Relaxed structures from a DFT study of randomly placed Al atoms on Y sites in Al2Y (Fd-3m); 5.9 per 100 lattice sites, or 18% of the Y sites

They can include metastable forms, forms that only their symmetry keeps from distorting, and reference structures, such as a clean host or a free molecule. Many lattices were held, and may come from another functional. Learned potentials proposed many of the starting structures, and made any amorphous part.

A periodic cell (148 Al and 56 Y atoms), relaxed in PBEsol with the lattice free:
204
Lattice="3.8664 -11.6464 7.7383 -11.6358 -7.7733 -3.864 7.7463 -7.7524 -15.4653" pbc="T T T"
Al -2.245 -13.898 -17.634
Al -2.968 -16.533 -16.46
Al -4.891 -14.659 -16.411
Al 1.006 -12.524 -16.382
Y -0.183 -15.366 -15.568
Y 3.967 -11.501 -15.297
Al 7.561 -7.997 -15.26
Al -0.976 -20.358 -14.47
Al 0.892 -18.36 -14.532
Al 2.843 -16.471 -14.492
Al -2.962 -14.611 -14.484
Al 1.01 -10.586 -14.51
Al -0.92 -12.53 -14.42
Y -2.048 -17.505 -13.557
Y -5.775 -13.693 -13.467
Y 1.848 -13.533 -13.495
Al 5.929 -9.88 -13.279
Al 0.886 -16.462 -12.631
Al -1.017 -14.568 -12.623
Al -2.91 -12.614 -12.57
Al 0.987 -8.704 -12.566
Al -0.971 -22.349 -12.504
Al -2.88 -20.402 -12.521
Al 2.879 -18.406 -12.541
Al 6.739 -14.558 -12.543
Al 4.788 -12.657 -12.512
Al 2.86 -10.712 -12.525
Al -3.819 -15.598 -11.673
Y 0.083 -19.381 -11.611
Al -0.025 -11.696 -11.604
Al 7.698 -11.555 -11.627
Y 3.949 -7.949 -11.63
Y 3.777 -15.529 -11.488
Al -1.005 -16.537 -10.68
Al 0.921 -14.577 -10.659
Al -0.961 -24.304 -10.592
Al 0.959 -22.308 -10.601
Al 2.892 -20.348 -10.62
Al -2.88 -18.504 -10.607
Al 4.831 -18.4 -10.623
Al 6.783 -16.474 -10.605
Al 8.75 -14.577 -10.576
Al 2.86 -12.68 -10.614
Al -4.881 -12.583 -10.637
Al 4.789 -10.755 -10.555
Al -2.912 -10.687 -10.621
Al -0.965 -8.772 -10.611
Al 6.744 -8.827 -10.63
Y -1.958 -13.653 -9.794
Y 5.76 -21.295 -9.679
Al 1.954 -17.465 -9.689
Y 5.847 -13.503 -9.678
Y 1.911 -9.881 -9.666
Y -5.793 -9.633 -9.735
Y -1.862 -21.408 -9.623
Y 9.822 -17.556 -9.531
Al 2.93 -22.238 -8.656
Al 0.965 -20.411 -8.661
Al 8.68 -20.355 -8.713
Al -0.98 -18.516 -8.661
Al 6.776 -18.397 -8.692
Al -2.853 -16.575 -8.696
Al 4.898 -16.431 -8.651
Al -4.825 -14.568 -8.749
Al 2.947 -14.534 -8.665
Al 0.947 -12.679 -8.713
Al -6.826 -12.565 -8.722
Al -0.991 -10.705 -8.692
Al 6.772 -10.695 -8.68
Al -8.748 -10.637 -8.72
Al -2.91 -8.761 -8.684
Al 4.798 -8.786 -8.689
Al 2.898 -6.829 -8.698
Y 0.136 -23.451 -7.762
Y 0.1 -15.625 -7.83
Al 3.968 -11.623 -7.792
Y -0.025 -7.827 -7.766
Y -3.914 -19.491 -7.682
Y 3.784 -19.279 -7.745
Y 7.775 -15.499 -7.729
Y -3.911 -11.72 -7.745
Al -2.856 -22.415 -6.776
Al -0.971 -20.455 -6.757
Al 6.749 -20.31 -6.779
Al 8.702 -18.444 -6.753
Al -4.807 -16.534 -6.814
Al -2.828 -14.608 -6.845
Al -0.951 -12.644 -6.799
Al 0.956 -10.662 -6.761
Al -6.82 -10.63 -6.808
Al -4.866 -8.721 -6.78
Al -2.93 -6.796 -6.773
Al 0.967 -18.451 -6.713
Al 2.98 -16.426 -6.706
Al 4.928 -14.546 -6.719
Al 6.843 -12.635 -6.739
Al 2.876 -8.682 -6.735
Al 4.786 -6.749 -6.748
Y 2.071 -13.5 -5.876
Al -5.894 -13.447 -5.932
Y 5.84 -9.67 -5.881
Y -1.883 -17.54 -5.754
Y 5.844 -17.457 -5.776
Y -1.992 -9.713 -5.764
Y 1.903 -5.756 -5.776
Y 1.944 -21.328 -5.687
Y -9.807 -9.595 -5.706
Al 1.011 -16.437 -4.863
Al -0.946 -14.554 -4.877
Al -6.796 -8.724 -4.858
Al -0.97 -22.373 -4.844
Al -2.912 -20.391 -4.841
Al -4.831 -18.408 -4.845
Al 2.94 -18.398 -4.823
Al 8.756 -16.568 -4.81
Al -6.812 -16.499 -4.835
Al 6.841 -14.591 -4.812
Al -2.895 -12.594 -4.85
Al 4.879 -12.567 -4.847
Al -4.846 -10.665 -4.844
Al 2.897 -10.605 -4.832
Al 0.958 -8.696 -4.813
Al -0.99 -6.786 -4.827
Al -2.945 -4.847 -4.833
Y -3.961 -15.416 -4.008
Y -7.716 -11.708 -3.968
Al -0.061 -19.423 -3.871
Y 0.017 -11.616 -3.892
Y 3.967 -15.432 -3.782
Y -3.881 -7.742 -3.845
Y 3.966 -7.668 -3.83
Y -0.055 -3.847 -3.843
Al -4.834 -20.349 -2.894
Al 4.849 -18.478 -2.889
Al -2.928 -18.384 -2.899
Al 6.82 -16.567 -2.897
Al -0.995 -16.456 -2.917
Al -6.837 -14.556 -2.872
Al 0.965 -14.535 -2.924
Al -4.86 -12.596 -2.897
Al 2.887 -12.57 -2.94
Al -2.925 -10.662 -2.876
Al 4.846 -10.616 -2.948
Al -8.739 -8.725 -2.927
Al -0.986 -8.717 -2.874
Al -6.783 -6.782 -2.912
Al 0.954 -6.771 -2.884
Al -4.871 -4.822 -2.875
Al 2.867 -4.797 -2.919
Y 1.86 -17.517 -2.011
Y -5.846 -17.416 -1.983
Al 5.949 -13.636 -2.013
Y -5.845 -9.706 -1.951
Y -1.995 -13.546 -1.948
Y 1.963 -9.681 -1.913
Y -1.979 -5.794 -1.897
Al -1.004 -18.406 -0.96
Al -2.925 -16.458 -0.985
Al 2.863 -14.592 -0.964
Al -4.866 -14.546 -1
Al -6.831 -12.592 -0.993
Al 0.956 -12.609 -0.976
Al -8.74 -10.631 -1.006
Al 0.946 -4.828 -0.953
Al 4.81 -16.545 -0.945
Al -0.996 -10.663 -0.945
Al -2.949 -8.728 -0.944
Al -4.882 -6.761 -0.935
Al 2.858 -6.794 -0.931
Al -0.991 -2.899 -0.944
Y 7.693 -15.457 -0.083
Y 3.973 -11.753 -0.122
Y -3.881 -19.38 -0.03
Y -0.016 -15.549 -0.022
Y -0.038 -7.753 0.047
Y -7.729 -15.464 0.083
Y -4.007 -11.721 0.094
Al -6.768 -18.401 0.932
Al -4.847 -16.481 0.943
Al 2.869 -16.521 0.966
Al -2.927 -14.563 0.965
Al 4.81 -14.578 0.972
Al -1.002 -12.606 0.975
Al 0.955 -10.661 0.974
Al 2.883 -8.718 0.991
Al -2.952 -6.789 1.005
Al -0.979 -4.841 1.017
Al 0.969 -2.904 0.97
Y 1.932 -13.581 1.888
Y -1.998 -17.41 1.968
Y -2.017 -9.722 1.971
Y 1.876 -5.742 2.018
Al -5.861 -13.7 2.055
Al -4.845 -18.417 2.862
Al -6.783 -16.51 2.915
Al -1.015 -14.543 2.91
Al -2.936 -12.605 2.93
Al 4.832 -12.596 2.887
Al 2.912 -10.658 2.902
Al 0.975 -8.715 2.928
Y -4.05 -15.59 3.943
Y 0.027 -11.621 3.876
Al 2.869 -12.615 4.809
Al 0.92 -14.534 4.853

A periodic cell (148 Al and 56 Y atoms), relaxed in PBEsol with the lattice free:
204
Lattice="7.7805 -11.6581 3.8916 -15.492 -3.8445 3.8782 0.0132 -7.747 -15.5175" pbc="T T T"
Y -2.006 -9.796 -13.694
Al -4.838 -10.637 -12.581
Al 0.998 -8.719 -12.627
Al -0.926 -6.786 -12.624
Al -2.813 -12.616 -12.548
Y 3.984 -15.544 -11.684
Y -3.829 -7.768 -11.685
Y -3.83 -15.492 -11.63
Y 0.104 -11.545 -11.577
Y -7.797 -11.744 -11.519
Al 4.905 -18.43 -10.683
Al -6.706 -14.527 -10.665
Al 2.97 -12.659 -10.68
Al -12.563 -12.561 -10.669
Al -10.646 -10.62 -10.664
Al -2.854 -10.639 -10.667
Al -8.713 -8.702 -10.651
Al -0.945 -8.709 -10.685
Al -0.913 -16.483 -10.639
Al 1.029 -14.557 -10.637
Al -4.786 -12.589 -10.645
Y 1.994 -17.456 -9.686
Y -5.902 -17.414 -9.697
Y -5.789 -9.668 -9.69
Y -1.836 -13.532 -9.642
Y -1.816 -5.886 -9.627
Al 1.884 -9.62 -9.533
Al -9.492 -13.804 -9.432
Al 2.995 -14.579 -8.754
Al -4.816 -6.748 -8.752
Al 1.011 -20.365 -8.707
Al -6.716 -20.349 -8.719
Al -8.678 -18.407 -8.744
Al -0.926 -18.412 -8.694
Al -10.612 -16.502 -8.727
Al -2.874 -16.463 -8.698
Al 4.93 -16.512 -8.741
Al -12.532 -14.553 -8.729
Al -4.803 -14.521 -8.72
Al -6.697 -12.589 -8.688
Al 1.01 -12.593 -8.71
Al -8.674 -10.659 -8.685
Al -0.919 -10.639 -8.724
Al -10.614 -8.725 -8.702
Al -2.871 -8.691 -8.742
Al -7.783 -15.518 -7.754
Y 3.808 -11.619 -7.775
Al -0.007 -7.945 -7.809
Y -3.857 -19.327 -7.749
Y -11.555 -11.783 -7.719
Y -7.763 -7.744 -7.737
Y 0.116 -15.468 -7.647
Y -3.808 -11.544 -7.641
Al -8.643 -20.342 -6.804
Al -6.725 -18.43 -6.788
Al 1.007 -18.411 -6.775
Al -4.832 -16.492 -6.795
Al 2.997 -16.533 -6.827
Al -10.605 -14.571 -6.786
Al 4.927 -14.57 -6.842
Al -2.874 -14.508 -6.778
Al -8.648 -12.649 -6.769
Al -0.944 -12.579 -6.787
Al 0.958 -10.654 -6.793
Al -14.471 -10.631 -6.823
Al -6.725 -10.642 -6.801
Al -12.537 -8.708 -6.787
Al -4.832 -8.666 -6.814
Al 2.887 -8.731 -6.776
Al -2.914 -6.74 -6.803
Al -1.012 -4.798 -6.79
Al -1.806 -9.57 -5.993
Y -9.628 -17.39 -5.874
Y -5.709 -21.387 -5.784
Y -5.782 -13.65 -5.757
Al 1.831 -13.365 -5.844
Y -5.817 -5.737 -5.846
Y -1.959 -17.326 -5.681
Y -9.573 -9.809 -5.704
Al -4.785 -18.444 -4.861
Al -6.733 -16.493 -4.861
Al -8.695 -14.556 -4.867
Al 6.806 -14.547 -4.869
Al 4.859 -12.591 -4.89
Al 2.892 -10.66 -4.86
Al -12.56 -10.639 -4.86
Al -14.487 -8.66 -4.892
Al -6.744 -8.667 -4.872
Al 0.93 -8.746 -4.862
Al -2.938 -4.823 -4.853
Al 0.984 -16.502 -4.82
Al -0.952 -14.537 -4.799
Al -10.663 -12.617 -4.843
Al -2.93 -12.649 -4.789
Al -4.864 -10.681 -4.833
Al -8.71 -6.764 -4.813
Al -1.011 -6.763 -4.833
Y 3.821 -15.434 -4.026
Al -7.582 -11.711 -3.966
Y -3.813 -7.808 -3.972
Y -7.644 -19.351 -3.889
Y -0.138 -11.657 -3.94
Y -11.62 -7.762 -3.874
Y -0.02 -3.882 -3.873
Al -3.626 -15.355 -3.618
Al -2.82 -18.455 -2.85
Al -8.667 -16.462 -2.941
Al -0.917 -16.489 -2.858
Al -6.743 -14.557 -2.885
Al 0.945 -14.528 -2.908
Al -4.852 -12.632 -2.881
Al 2.871 -12.599 -2.929
Al -2.952 -10.682 -2.912
Al 4.824 -10.685 -2.939
Al -10.702 -10.612 -2.871
Al -8.736 -8.67 -2.858
Al -0.989 -8.703 -2.9
Al -6.777 -6.778 -2.914
Al 0.955 -6.781 -2.912
Al -4.866 -4.849 -2.949
Al -2.94 -2.888 -2.908
Y -5.625 -17.35 -2.011
Y 5.766 -13.591 -1.967
Y -9.631 -13.47 -2.038
Y -13.705 -9.773 -2.042
Y -5.879 -9.764 -2.046
Y 1.868 -9.766 -1.979
Al -1.997 -13.593 -1.887
Y -9.693 -5.759 -1.907
Y -2.056 -5.704 -1.84
Al 2.896 -14.531 -0.983
Al 0.931 -12.575 -1.001
Al -0.982 -10.644 -0.979
Al -2.912 -8.723 -0.996
Al -12.612 -6.77 -0.957
Al -4.855 -6.805 -1.019
Al 2.92 -6.793 -0.972
Al -6.779 -4.82 -0.983
Al 0.988 -4.84 -0.955
Al -0.953 -2.89 -0.982
Al -2.842 -16.477 -0.903
Al -4.831 -14.533 -0.915
Al -6.774 -12.606 -0.934
Al -8.735 -10.615 -0.922
Al -10.671 -8.696 -0.936
Al -4.07 -3.688 -0.193
Y -3.872 -11.692 -0.052
Y -7.716 -15.467 -0.014
Y 0.025 -15.375 0.048
Y -11.589 -11.589 -0.001
Y -7.701 -7.765 0.005
Y 0.002 -7.705 0.004
Y 3.831 -11.708 0.09
Al 0.968 -10.647 0.936
Al 2.919 -8.744 0.948
Al -6.751 -18.415 0.971
Al -4.813 -16.477 0.992
Al -2.9 -14.535 1.013
Al -8.735 -12.589 0.967
Al -0.97 -12.571 0.953
Al 6.8 -12.62 0.961
Al -6.753 -10.632 0.954
Al -12.585 -8.699 0.984
Al -4.805 -8.703 0.953
Al -10.64 -6.779 1.005
Al -2.847 -6.809 1.008
Al -0.908 -4.87 1.017
Al -8.696 -4.832 0.987
Al -6.783 -2.901 0.991
Al 1.004 -2.921 0.979
Y 5.909 -9.661 1.81
Y -5.675 -5.683 1.83
Y -1.869 -9.731 1.927
Al 2.074 -13.629 2.038
Y -5.882 -13.465 2.042
Y -9.617 -9.713 2.035
Y -13.513 -5.799 1.973
Y 1.971 -5.816 1.966
Al -6.771 -16.47 2.906
Al -8.743 -14.563 2.87
Al -0.947 -14.546 2.936
Al -10.702 -12.624 2.86
Al -2.873 -12.587 2.922
Al 4.895 -12.596 2.901
Al 2.967 -10.663 2.917
Al -4.788 -10.62 2.907
Al -6.713 -8.68 2.885
Al 1.012 -8.75 2.926
Al -8.64 -6.79 2.889
Al -10.653 -4.804 2.898
Al -0.919 -6.804 2.952
Y 0.141 -11.73 3.813
Y -3.896 -15.478 3.906
Al -7.72 -11.478 3.91
Y -11.458 -7.655 3.994
Al -10.637 -10.649 4.835
Al -6.739 -14.541 4.866
Al -4.807 -12.579 4.884
Al 2.947 -12.625 4.851
Al -2.873 -10.658 4.862
Al -8.666 -8.711 4.866
Y -1.875 -13.597 5.85
Al -4.794 -14.527 6.807
Y -7.725 -15.491 7.72

A periodic cell (148 Al and 56 Y atoms), relaxed in PBEsol with the lattice free:
204
Lattice="-0.0944 15.5106 -0.0123 3.9148 -3.8889 -15.5146 -15.4877 -3.7802 -3.863" pbc="T T T"
Y -11.485 -7.578 -19.297
Al -10.645 -2.799 -18.414
Al -8.718 -0.897 -18.374
Al -10.706 4.957 -18.414
Al -8.739 6.864 -18.446
Y -5.88 5.883 -17.481
Al -9.652 -5.726 -17.371
Y -5.82 -1.863 -17.367
Y -9.722 1.995 -17.416
Al -0.892 -2.901 -16.534
Al -10.655 -0.872 -16.474
Al -2.921 -0.895 -16.53
Al -4.854 1.015 -16.481
Al -6.85 2.994 -16.487
Al -8.777 4.923 -16.5
Al -1.034 4.865 -16.473
Al -2.971 6.819 -16.486
Al -10.712 6.855 -16.456
Al -4.878 8.804 -16.493
Al -6.697 -4.752 -16.44
Al -8.652 -2.814 -16.422
Y -7.842 7.878 -15.56
Y -11.452 -3.785 -15.481
Y -11.683 3.973 -15.5
Y -0.058 7.784 -15.507
Y -0.118 -0.116 -15.407
Y -4.029 3.864 -15.387
Y -3.663 -3.705 -15.348
Y -7.725 0.15 -15.309
Al 1.058 -2.884 -14.568
Al -12.604 -0.903 -14.565
Al 2.927 -0.938 -14.562
Al -6.867 4.946 -14.585
Al 0.916 4.859 -14.559
Al -4.945 6.833 -14.603
Al 2.845 6.793 -14.556
Al -2.923 8.798 -14.555
Al -8.635 -4.772 -14.521
Al -6.693 -2.816 -14.489
Al -4.817 -0.874 -14.52
Al -2.936 1 -14.545
Al -10.683 1.056 -14.549
Al -1.025 2.905 -14.534
Al -8.775 3 -14.549
Al -12.617 6.829 -14.503
Al -10.698 8.786 -14.511
Al -0.971 10.678 -14.542
Al -9.565 -1.914 -13.568
Y 1.947 1.91 -13.583
Y -9.668 5.799 -13.517
Y -2.083 5.964 -13.506
Y -5.789 9.72 -13.534
Y 1.828 9.828 -13.48
Al -5.93 2.135 -13.358
Al -1.626 -2.172 -13.282
Al -6.84 6.838 -12.657
Al -10.629 -4.801 -12.591
Al -12.599 -2.887 -12.607
Al 3.005 -2.874 -12.616
Al -4.755 -2.817 -12.555
Al 1.018 -0.969 -12.626
Al -1.003 0.954 -12.604
Al -2.966 2.937 -12.603
Al -10.678 2.95 -12.595
Al 2.859 4.833 -12.63
Al -12.627 4.889 -12.575
Al -4.93 4.879 -12.63
Al 0.916 6.798 -12.619
Al -8.763 8.79 -12.609
Al -0.992 8.762 -12.601
Al -6.698 -0.841 -12.54
Al -8.662 1.107 -12.55
Al -2.921 10.681 -12.54
Y -11.511 -0.009 -11.691
Al -4.112 0.282 -11.687
Al -7.676 3.857 -11.678
Y -7.721 -3.732 -11.626
Y -0.087 3.883 -11.643
Y -11.675 7.777 -11.619
Al -3.743 8.036 -11.471
Al -0.204 11.442 -11.439
Al -12.588 -4.797 -10.669
Al -10.659 -2.869 -10.65
Al -0.956 -1.024 -10.659
Al 0.967 0.931 -10.689
Al -12.601 2.957 -10.659
Al -2.93 4.868 -10.701
Al -8.762 6.847 -10.662
Al -0.976 6.783 -10.677
Al 0.934 8.69 -10.66
Al -6.843 8.789 -10.671
Al -4.907 10.728 -10.686
Al -2.839 -2.956 -10.619
Al -8.663 -0.886 -10.618
Al -6.758 1.059 -10.595
Al -4.872 2.986 -10.646
Al -10.69 4.904 -10.631
Y 1.927 -2.058 -9.81
Y -5.784 5.876 -9.844
Y -13.533 -1.903 -9.712
Y -5.695 -1.856 -9.662
Y -2.063 1.894 -9.749
Y -9.589 1.994 -9.701
Y 1.931 5.754 -9.708
Y -13.604 5.856 -9.662
Al -2.034 9.718 -9.719
Y -9.773 9.774 -9.727
Al -0.989 4.824 -8.768
Al -2.957 6.791 -8.769
Al -4.893 8.756 -8.763
Al -6.84 10.735 -8.754
Al -1.016 12.554 -8.754
Al -8.693 -2.837 -8.732
Al -2.873 -0.997 -8.714
Al -10.653 -0.906 -8.738
Al -12.592 1.036 -8.732
Al -4.842 1.02 -8.711
Al 0.956 2.854 -8.742
Al -6.767 3.004 -8.736
Al -8.749 4.924 -8.721
Al -10.699 6.854 -8.706
Al -12.656 8.797 -8.714
Al 0.931 10.61 -8.707
Al -3.788 11.458 -8.059
Al -3.953 3.936 -8.009
Al -7.599 0.095 -7.908
Y -0.155 7.798 -7.859
Y -0.057 -0.051 -7.779
Y -11.616 3.928 -7.751
Y -7.757 7.793 -7.797
Y -11.574 -3.798 -7.742
Al -14.509 -2.826 -6.775
Al -6.763 -2.803 -6.774
Al -12.59 -0.879 -6.787
Al -4.85 -0.924 -6.777
Al -2.902 0.938 -6.794
Al -10.692 1.074 -6.761
Al -0.959 2.849 -6.794
Al -8.761 3.004 -6.773
Al 0.946 4.804 -6.823
Al -14.576 4.916 -6.786
Al -6.85 4.935 -6.793
Al -4.912 6.831 -6.819
Al -12.651 6.869 -6.776
Al -2.958 8.709 -6.824
Al -10.707 8.808 -6.791
Al -0.993 10.612 -6.788
Al -8.749 10.747 -6.811
Al 0.899 12.549 -6.804
Y -9.624 -1.756 -5.878
Y -5.834 2.021 -5.929
Y -2.074 5.703 -5.942
Y -5.742 9.861 -5.937
Y -2.102 13.406 -5.907
Y -13.597 2.013 -5.784
Y -9.764 5.935 -5.771
Y -13.627 9.804 -5.791
Al -12.547 -2.829 -4.865
Al 0.968 -1.007 -4.852
Al -14.55 -0.848 -4.86
Al -2.918 2.887 -4.854
Al 0.92 6.745 -4.874
Al -1.028 8.681 -4.874
Al -8.759 8.815 -4.857
Al -10.692 10.757 -4.873
Al -6.779 -0.89 -4.838
Al -0.964 0.941 -4.85
Al -8.761 1.073 -4.81
Al -10.708 2.984 -4.803
Al -12.654 4.927 -4.819
Al -4.917 4.893 -4.846
Al -14.605 6.885 -4.84
Al -6.836 6.867 -4.848
Al -2.943 10.633 -4.822
Al -4.947 12.665 -4.817
Y -3.875 0.006 -3.957
Y -7.788 3.924 -3.924
Y -0.046 3.877 -3.927
Y -11.708 7.836 -3.893
Y -3.951 7.771 -3.935
Y -0.079 11.61 -3.892
Y -7.784 11.72 -3.928
Y -11.698 0.008 -3.797
Al -0.947 -0.981 -2.911
Al -8.715 -0.875 -2.891
Al -6.796 1.037 -2.911
Al -4.87 2.938 -2.93
Al -10.726 4.927 -2.866
Al -2.966 4.851 -2.933
Al -1.04 6.766 -2.938
Al -8.788 6.872 -2.888
Al -6.86 8.788 -2.902
Al -4.915 10.686 -2.909
Al -2.973 12.612 -2.917
Al -10.701 12.68 -2.936
Y -1.931 1.954 -1.923
Y -5.903 5.86 -1.908
Y -2.007 9.688 -1.944
Y -5.888 13.665 -1.917
Al -1.031 4.86 -0.991
Al -2.996 6.792 -0.987
Al -1.05 12.628 -0.966
Al -2.963 14.571 -0.981
Y -0.082 7.767 -0.035

A periodic cell (136 Al and 68 Y atoms), relaxed in PBEsol with the lattice free:
204
Lattice="3.9022 -11.7187 7.8138 -11.7168 -7.8127 -3.9021 7.8158 -7.8095 -15.6287" pbc="T T T"
Y -1.949 -13.669 -17.579
Al -2.925 -16.599 -16.6
Al -4.877 -14.646 -16.601
Al 0.981 -12.693 -16.602
Y 0.003 -15.623 -15.625
Y 3.909 -11.716 -15.627
Al 0.981 -10.74 -14.65
Al -0.974 -20.506 -14.647
Al 0.98 -18.551 -14.649
Al 2.932 -16.599 -14.649
Al -2.926 -14.646 -14.649
Al -0.974 -12.694 -14.648
Y -1.951 -17.575 -13.672
Y -5.856 -13.67 -13.671
Y 1.956 -13.669 -13.674
Y 5.862 -9.762 -13.675
Al -0.973 -22.458 -12.694
Al -2.927 -20.506 -12.693
Al 2.933 -18.552 -12.696
Al 0.98 -16.6 -12.695
Al -0.973 -14.647 -12.695
Al 6.839 -14.645 -12.697
Al -2.926 -12.694 -12.694
Al 4.886 -12.693 -12.696
Al 2.934 -10.74 -12.697
Al 0.98 -8.788 -12.695
Y 0.001 -19.529 -11.718
Y -3.904 -15.624 -11.717
Y 3.907 -15.623 -11.72
Y 0.002 -11.718 -11.719
Y 7.814 -11.717 -11.721
Y 3.908 -7.811 -11.721
Al -0.976 -24.412 -10.74
Al 0.978 -22.458 -10.742
Al 2.93 -20.506 -10.742
Al -2.927 -18.553 -10.741
Al 4.884 -18.552 -10.744
Al -0.976 -16.601 -10.741
Al 6.836 -16.599 -10.743
Al 0.979 -14.646 -10.743
Al 8.791 -14.645 -10.745
Al -4.881 -12.695 -10.74
Al 2.931 -12.694 -10.743
Al -2.927 -10.741 -10.742
Al 4.885 -10.74 -10.744
Al -0.975 -8.788 -10.742
Al 6.837 -8.788 -10.744
Y -1.952 -21.482 -9.765
Y 5.859 -21.481 -9.767
Y 1.954 -17.575 -9.766
Y 9.766 -17.574 -9.769
Y -1.952 -13.67 -9.766
Y 5.86 -13.669 -9.768
Y -5.857 -9.763 -9.765
Y 1.954 -9.763 -9.767
Al 2.931 -22.459 -8.788
Al 0.978 -20.506 -8.787
Al 8.79 -20.505 -8.789
Al -0.974 -18.553 -8.788
Al 6.837 -18.552 -8.79
Al -2.928 -16.6 -8.787
Al 4.884 -16.6 -8.789
Al -4.88 -14.647 -8.787
Al 2.932 -14.647 -8.789
Al -6.833 -12.694 -8.786
Al 0.978 -12.694 -8.788
Al -8.785 -10.741 -8.786
Al -0.974 -10.741 -8.789
Al 6.838 -10.74 -8.791
Al -2.927 -8.788 -8.788
Al 4.885 -8.788 -8.79
Al 2.932 -6.834 -8.79
Y 0 -23.436 -7.811
Y -3.906 -19.53 -7.81
Y 3.906 -19.53 -7.812
Y 0 -15.624 -7.812
Y 7.812 -15.623 -7.814
Y -3.905 -11.718 -7.811
Y 3.906 -11.718 -7.813
Y 0.001 -7.811 -7.813
Y 3.907 -3.905 -7.815
Al -2.929 -22.459 -6.834
Al -0.977 -20.507 -6.834
Al 6.835 -20.506 -6.836
Al 0.977 -18.553 -6.836
Al 8.789 -18.552 -6.838
Al -4.883 -16.601 -6.833
Al 2.929 -16.601 -6.835
Al -2.928 -14.647 -6.835
Al 4.883 -14.647 -6.837
Al -0.976 -12.694 -6.835
Al 6.835 -12.694 -6.837
Al -6.833 -10.741 -6.834
Al 0.978 -10.74 -6.837
Al -4.882 -8.788 -6.834
Al 2.93 -8.788 -6.836
Al -2.927 -6.834 -6.836
Al 4.884 -6.834 -6.838
Y 1.952 -21.482 -5.859
Y -1.953 -17.576 -5.858
Y 5.858 -17.576 -5.861
Y -5.858 -13.67 -5.858
Y 1.953 -13.67 -5.86
Y -9.764 -9.764 -5.857
Y -1.952 -9.763 -5.859
Y 5.859 -9.763 -5.862
Y 1.954 -5.857 -5.861
Al -0.976 -22.459 -4.881
Al -2.929 -20.507 -4.879
Al -4.881 -18.553 -4.88
Al 2.93 -18.553 -4.882
Al -6.834 -16.601 -4.879
Al 0.977 -16.6 -4.881
Al 8.788 -16.6 -4.883
Al -0.975 -14.647 -4.882
Al 6.836 -14.647 -4.884
Al -2.928 -12.694 -4.88
Al 4.883 -12.694 -4.883
Al -4.88 -10.741 -4.881
Al 2.931 -10.741 -4.883
Al -6.834 -8.789 -4.88
Al 0.978 -8.788 -4.882
Al -0.974 -6.835 -4.882
Al -2.928 -4.882 -4.881
Y -0.001 -19.53 -3.905
Y -3.907 -15.624 -3.904
Y 3.905 -15.624 -3.906
Y -7.812 -11.718 -3.903
Y 0 -11.718 -3.905
Y -3.906 -7.812 -3.905
Y 3.905 -7.811 -3.907
Y 0 -3.906 -3.906
Al -4.884 -20.507 -2.926
Al -2.93 -18.553 -2.928
Al 4.882 -18.553 -2.93
Al -0.978 -16.601 -2.927
Al 6.833 -16.6 -2.93
Al -6.835 -14.647 -2.927
Al 0.976 -14.647 -2.929
Al -4.883 -12.695 -2.926
Al 2.928 -12.694 -2.929
Al -2.929 -10.741 -2.928
Al 4.882 -10.74 -2.931
Al -8.789 -8.79 -2.926
Al -0.977 -8.788 -2.928
Al -6.834 -6.835 -2.928
Al 0.977 -6.834 -2.93
Al -4.882 -4.883 -2.928
Al 2.929 -4.882 -2.93
Y -5.86 -17.576 -1.95
Y 1.951 -17.576 -1.953
Y -1.954 -13.67 -1.952
Y 5.857 -13.669 -1.955
Y -5.859 -9.764 -1.951
Y 1.952 -9.763 -1.954
Y -1.953 -5.858 -1.953
Al -0.977 -18.553 -0.974
Al -2.93 -16.601 -0.973
Al 4.881 -16.6 -0.975
Al -4.882 -14.648 -0.973
Al 2.929 -14.647 -0.976
Al -6.835 -12.695 -0.972
Al 0.976 -12.694 -0.975
Al -8.787 -10.742 -0.973
Al -0.976 -10.741 -0.975
Al -2.929 -8.789 -0.974
Al -4.881 -6.836 -0.974
Al 2.93 -6.835 -0.977
Al 0.977 -4.882 -0.975
Al -0.975 -2.929 -0.976
Y -3.908 -19.531 0.004
Y -7.813 -15.625 0.004
Y -0.002 -15.624 0.002
Y -3.907 -11.719 0.003
Y 3.904 -11.718 0
Y -0.001 -7.812 0.001
Y -0.001 0 0
Al -6.837 -18.554 0.981
Al -4.885 -16.602 0.981
Al 2.927 -16.601 0.978
Al -2.93 -14.647 0.979
Al 4.881 -14.647 0.976
Al -0.979 -12.695 0.979
Al 0.976 -10.741 0.977
Al 2.927 -8.789 0.977
Al -2.93 -6.836 0.978
Al -0.978 -4.883 0.978
Al 0.976 -2.929 0.976
Y -1.955 -17.576 1.955
Y -5.861 -13.671 1.956
Y 1.951 -13.67 1.954
Y -1.955 -9.765 1.954
Y 1.952 -5.858 1.953
Al -4.884 -18.554 2.934
Al -6.837 -16.602 2.935
Al -0.977 -14.648 2.932
Al -2.931 -12.695 2.934
Al 4.881 -12.694 2.931
Al 2.929 -10.741 2.931
Al 0.975 -8.789 2.932
Y -3.909 -15.625 3.91
Y -0.003 -11.719 3.908
Al 0.974 -14.648 4.884
Al 2.926 -12.695 4.885
